Relaxed structures: R-3 CaSnO3(01-12) on Pnma YCuS2(100)

3 cells of CaSnO3(01-12) on 4 of YCuS2(100), with [01-1-1] along [001]; the film is strained by +3.9% and −4.8% in the plane and +1.4% along its normal. The learned potential PET-MAD placed the film on the substrate, for up to three pairs of terminations. DFT then relaxed up to 6 Å on each side of the interface, with the rest of the substrate held and the rest of the film rigid, and the same atoms of each slab alone.

The interface (30 Ca, 24 Cu, 90 O, 48 S, 30 Sn and 24 Y atoms), relaxed in r2SCAN+rVV10:
246
Lattice="0 6.2292 0 -15.7203 0 0 0 0 53.76" pbc="T T F"
S -12.77 4.713 6.933
S -8.839 4.713 6.933
S -4.909 4.713 6.933
S -0.979 4.713 6.933
Y -14.735 6.043 7.989
Y -10.805 6.043 7.989
Y -6.875 6.043 7.989
Y -2.945 6.043 7.989
Cu -12.76 3.857 9.037
Cu -8.83 3.857 9.037
Cu -4.9 3.857 9.037
Cu -0.97 3.857 9.037
S -12.773 1.51 9.14
S -8.843 1.51 9.14
S -4.913 1.51 9.14
S -0.983 1.51 9.14
S -14.735 4.642 10.25
S -10.805 4.642 10.25
S -6.875 4.642 10.25
S -2.945 4.642 10.25
Cu -14.737 2.311 10.264
Cu -10.807 2.311 10.264
Cu -6.877 2.311 10.264
Cu -2.947 2.311 10.264
Y -12.772 6.207 11.473
Y -8.842 6.207 11.473
Y -4.912 6.207 11.473
Y -0.982 6.207 11.473
S -14.738 1.491 12.406
S -10.808 1.491 12.406
S -6.878 1.491 12.406
S -2.948 1.491 12.406
S -12.773 4.606 13.636
S -8.843 4.606 13.636
S -4.913 4.606 13.636
S -0.983 4.606 13.636
Y -14.738 3.086 14.577
Y -10.808 3.086 14.577
Y -6.878 3.086 14.577
Y -2.948 3.086 14.577
Cu -12.773 5.463 15.752
Cu -8.843 5.463 15.752
Cu -4.913 5.463 15.752
Cu -0.983 5.463 15.752
S -12.773 1.57 15.856
S -8.843 1.57 15.856
S -4.913 1.57 15.856
S -0.983 1.57 15.856
S -14.738 4.659 16.884
S -10.808 4.659 16.884
S -6.878 4.659 16.884
S -2.948 4.659 16.884
Cu -14.738 0.766 16.989
Cu -10.808 0.766 16.989
Cu -6.878 0.766 16.989
Cu -2.948 0.766 16.989
Y -12.773 3.143 18.164
Y -8.843 3.143 18.164
Y -4.913 3.143 18.164
Y -0.983 3.143 18.164
S -14.738 1.623 19.105
S -10.808 1.623 19.105
S -6.878 1.623 19.105
S -2.948 1.623 19.105
S -12.773 4.738 20.335
S -8.843 4.738 20.335
S -4.913 4.738 20.335
S -0.983 4.738 20.335
Y -10.838 0.015 21.219
Y -6.842 0.029 21.236
Y -14.754 0.038 21.297
Y -2.934 0.038 21.329
S -8.854 1.619 22.387
Cu -12.763 3.873 22.44
S -12.719 1.54 22.489
Cu -8.805 3.94 22.455
Cu -4.874 3.908 22.47
Cu -1.018 3.89 22.459
S -1 1.547 22.582
S -4.948 1.561 22.596
Cu -14.707 2.407 23.415
Cu -10.809 2.335 23.638
Cu -6.939 2.407 23.563
Cu -2.97 2.432 23.576
S -14.763 4.728 23.604
S -10.762 4.659 23.552
S -6.858 4.736 23.629
S -2.961 4.774 23.715
Y -8.854 0.126 24.525
Y -12.71 6.097 24.892
Y -4.996 0.071 25.045
Y -0.886 0.075 25.116
S -14.557 1.666 25.556
S -7.073 1.699 25.736
S -2.943 1.654 25.742
S -10.73 1.471 25.775
O -12.493 5.187 26.754
O -5.364 5.82 27.187
O -0.607 5.829 27.286
Ca -8.907 1.606 27.809
Ca -14.351 0.92 28.059
O -9.947 3.608 28.069
Ca -3.839 1.093 28.181
O -15.284 3.134 28.278
O -4.811 3.181 28.269
Sn -11.78 4.333 28.332
Sn -6.297 4.5 28.335
Sn -1.151 4.317 28.444
O -7.459 2.956 29.043
O -7.928 5.659 28.963
O -12.684 2.696 29.076
O -2.233 2.736 29.146
O -2.75 5.436 29.193
O -13.247 5.434 29.361
Sn -3.822 3.82 29.948
Sn -9.025 4.033 29.869
Sn -14.297 3.747 29.961
Ca -1.219 0.924 30.12
Ca -6.55 1.076 30.095
O -10.745 5.074 30.128
Ca -11.708 0.976 30.169
O -0.263 4.92 30.234
O -5.498 5.038 30.184
O -9.678 2.004 30.45
O -14.909 1.801 30.557
O -4.48 1.864 30.557
O -13.632 3.764 31.907
O -3.196 3.821 31.905
O -8.419 3.898 31.853
O -12.558 0.789 32.204
O -7.339 0.838 32.157
O -2.085 0.805 32.179
Ca -11.629 4.749 32.267
Ca -1.161 4.734 32.321
Ca -6.367 4.769 32.294
Sn -9.067 1.889 32.411
Sn -14.29 1.831 32.474
Sn -3.815 1.846 32.46
O -15.31 0.205 33.165
O -10.07 0.205 33.165
O -4.83 0.205 33.165
O -10.643 2.895 33.315
O -5.403 2.895 33.315
O -0.163 2.895 33.315
Sn -11.66 1.247 34.036
Sn -6.42 1.247 34.036
Sn -1.18 1.247 34.036
Ca -14.315 4.584 34.168
Ca -9.075 4.584 34.168
Ca -3.835 4.584 34.168
O -13.395 2.281 34.316
O -8.155 2.281 34.316
O -2.915 2.281 34.316
O -12.292 5.508 34.579
O -7.052 5.508 34.579
O -1.812 5.508 34.579
O -11.04 1.198 35.999
O -5.8 1.198 35.999
O -0.56 1.198 35.999
O -15.177 4.426 36.262
O -9.937 4.426 36.262
O -4.696 4.426 36.262
Ca -14.255 2.122 36.41
Ca -9.015 2.122 36.41
Ca -3.775 2.122 36.41
Sn -11.673 5.458 36.542
Sn -6.433 5.458 36.542
Sn -1.192 5.458 36.542
O -12.69 3.81 37.263
O -7.45 3.81 37.263
O -2.21 3.81 37.263
O -13.263 0.271 37.412
O -8.023 0.271 37.412
O -2.783 0.271 37.412
Sn -14.28 4.852 38.134
Sn -9.04 4.852 38.134
Sn -3.8 4.852 38.134
Ca -11.695 1.96 38.265
Ca -6.455 1.96 38.265
Ca -1.215 1.96 38.265
O -10.775 5.886 38.413
O -5.535 5.886 38.413
O -0.295 5.886 38.413
O -14.912 2.884 38.677
O -9.672 2.884 38.677
O -4.432 2.884 38.677
O -13.66 4.803 40.097
O -8.42 4.803 40.097
O -3.18 4.803 40.097
O -12.557 1.801 40.359
O -7.316 1.801 40.359
O -2.076 1.801 40.359
Ca -11.635 5.727 40.507
Ca -6.395 5.727 40.507
Ca -1.155 5.727 40.507
Sn -14.293 2.834 40.64
Sn -9.053 2.834 40.64
Sn -3.812 2.834 40.64
O -15.31 1.186 41.361
O -10.07 1.186 41.361
O -4.83 1.186 41.361
O -10.643 3.876 41.51
O -5.403 3.876 41.51
O -0.163 3.876 41.51
Sn -11.656 2.234 42.241
Sn -6.416 2.234 42.241
Sn -1.176 2.234 42.241
Ca -14.295 5.555 42.317
Ca -9.055 5.555 42.317
Ca -3.815 5.555 42.317
O -13.389 3.268 42.504
O -8.149 3.268 42.504
O -2.909 3.268 42.504
O -12.304 0.284 42.784
O -7.064 0.284 42.784
O -1.823 0.284 42.784
O -11.061 2.206 44.216
O -5.821 2.206 44.216
O -0.581 2.206 44.216
O -15.181 5.405 44.335
O -9.941 5.405 44.335
O -4.701 5.405 44.335
Ca -14.201 3.046 44.624
Ca -8.961 3.046 44.624
Ca -3.721 3.046 44.624
Sn -11.657 0.214 44.743
Sn -6.417 0.214 44.743
Sn -1.177 0.214 44.743
O -12.62 4.764 45.47
O -7.38 4.764 45.47
O -2.14 4.764 45.47
O -13.241 1.196 45.681
O -8.001 1.196 45.681
O -2.761 1.196 45.681
Sn -14.336 5.736 46.178
Sn -9.096 5.736 46.178
Sn -3.856 5.736 46.178
Ca -11.554 2.886 46.542
Ca -6.314 2.886 46.542
Ca -1.074 2.886 46.542
O -10.687 0.675 46.557
O -5.447 0.675 46.557
O -0.207 0.675 46.557
O -14.856 3.93 46.809
O -9.616 3.93 46.809
O -4.376 3.93 46.809

The strained slab of R-3 CaSnO3(01-12) alone (30 Ca, 90 O and 30 Sn atoms), relaxed in r2SCAN+rVV10:
150
Lattice="0 6.2292 0 -15.7203 0 0 0 0 32" pbc="T T F"
O -11.087 0.165 6.538
O -5.847 0.165 6.538
O -0.607 0.165 6.538
Ca -14.4 1.216 6.811
Ca -9.16 1.216 6.811
Ca -3.92 1.216 6.811
O -15.269 3.424 6.786
O -10.029 3.424 6.786
O -4.789 3.424 6.786
Sn -11.613 4.594 7.171
Sn -6.373 4.594 7.171
Sn -1.133 4.594 7.171
O -12.706 2.905 7.655
O -7.466 2.905 7.655
O -2.226 2.905 7.655
O -13.329 5.563 7.87
O -8.088 5.563 7.87
O -2.848 5.563 7.87
Sn -14.29 3.881 8.594
Sn -9.05 3.881 8.594
Sn -3.809 3.881 8.594
Ca -11.749 1.055 8.72
Ca -6.508 1.055 8.72
Ca -1.268 1.055 8.72
O -10.768 4.911 9.005
O -5.528 4.911 9.005
O -0.288 4.911 9.005
O -14.891 1.892 9.127
O -9.65 1.892 9.127
O -4.41 1.892 9.127
O -13.642 3.809 10.546
O -8.402 3.809 10.546
O -3.162 3.809 10.546
O -12.563 0.832 10.836
O -7.323 0.832 10.836
O -2.083 0.832 10.836
Ca -11.656 4.774 11.027
Ca -6.416 4.774 11.027
Ca -1.176 4.774 11.027
Sn -14.295 1.865 11.103
Sn -9.055 1.865 11.103
Sn -3.814 1.865 11.103
O -15.307 0.223 11.829
O -10.066 0.223 11.829
O -4.826 0.223 11.829
O -10.64 2.913 11.978
O -5.4 2.913 11.978
O -0.16 2.913 11.978
Sn -11.657 1.265 12.7
Sn -6.417 1.265 12.7
Sn -1.177 1.265 12.7
Ca -14.312 4.602 12.832
Ca -9.072 4.602 12.832
Ca -3.832 4.602 12.832
O -13.392 2.299 12.979
O -8.151 2.299 12.979
O -2.911 2.299 12.979
O -12.289 5.526 13.243
O -7.049 5.526 13.243
O -1.809 5.526 13.243
O -11.037 1.216 14.663
O -5.797 1.216 14.663
O -0.556 1.216 14.663
O -15.173 4.443 14.925
O -9.933 4.443 14.925
O -4.693 4.443 14.925
Ca -14.252 2.139 15.073
Ca -9.011 2.139 15.073
Ca -3.771 2.139 15.073
Sn -11.669 5.476 15.206
Sn -6.429 5.476 15.206
Sn -1.189 5.476 15.206
O -12.687 3.828 15.927
O -7.447 3.828 15.927
O -2.206 3.828 15.927
O -13.26 0.288 16.076
O -8.02 0.288 16.076
O -2.78 0.288 16.076
Sn -14.277 4.87 16.798
Sn -9.037 4.87 16.798
Sn -3.797 4.87 16.798
Ca -11.692 1.977 16.929
Ca -6.452 1.977 16.929
Ca -1.212 1.977 16.929
O -10.771 5.904 17.077
O -5.531 5.904 17.077
O -0.291 5.904 17.077
O -14.909 2.901 17.34
O -9.669 2.901 17.34
O -4.429 2.901 17.34
O -13.657 4.821 18.76
O -8.417 4.821 18.76
O -3.177 4.821 18.76
O -12.553 1.819 19.023
O -7.313 1.819 19.023
O -2.073 1.819 19.023
Ca -11.632 5.744 19.171
Ca -6.391 5.744 19.171
Ca -1.151 5.744 19.171
Sn -14.289 2.852 19.303
Sn -9.049 2.852 19.303
Sn -3.809 2.852 19.303
O -15.307 1.204 20.024
O -10.066 1.204 20.024
O -4.826 1.204 20.024
O -10.64 3.894 20.174
O -5.4 3.894 20.174
O -0.16 3.894 20.174
Sn -11.652 2.252 20.904
Sn -6.412 2.252 20.904
Sn -1.172 2.252 20.904
Ca -14.292 5.573 20.981
Ca -9.052 5.573 20.981
Ca -3.812 5.573 20.981
O -13.386 3.286 21.168
O -8.146 3.286 21.168
O -2.906 3.286 21.168
O -12.3 0.302 21.448
O -7.06 0.302 21.448
O -1.82 0.302 21.448
O -11.058 2.223 22.88
O -5.818 2.223 22.88
O -0.578 2.223 22.88
O -15.178 5.423 22.999
O -9.938 5.423 22.999
O -4.697 5.423 22.999
Ca -14.198 3.064 23.287
Ca -8.957 3.064 23.287
Ca -3.717 3.064 23.287
Sn -11.653 0.232 23.406
Sn -6.413 0.232 23.406
Sn -1.173 0.232 23.406
O -12.617 4.781 24.133
O -7.377 4.781 24.133
O -2.137 4.781 24.133
O -13.238 1.214 24.345
O -7.998 1.214 24.345
O -2.758 1.214 24.345
Sn -14.332 5.754 24.842
Sn -9.092 5.754 24.842
Sn -3.852 5.754 24.842
O -10.684 0.693 25.221
O -5.444 0.693 25.221
O -0.204 0.693 25.221
Ca -11.55 2.903 25.205
Ca -6.31 2.903 25.205
Ca -1.07 2.903 25.205
O -14.852 3.947 25.473
O -9.612 3.947 25.473
O -4.372 3.947 25.473
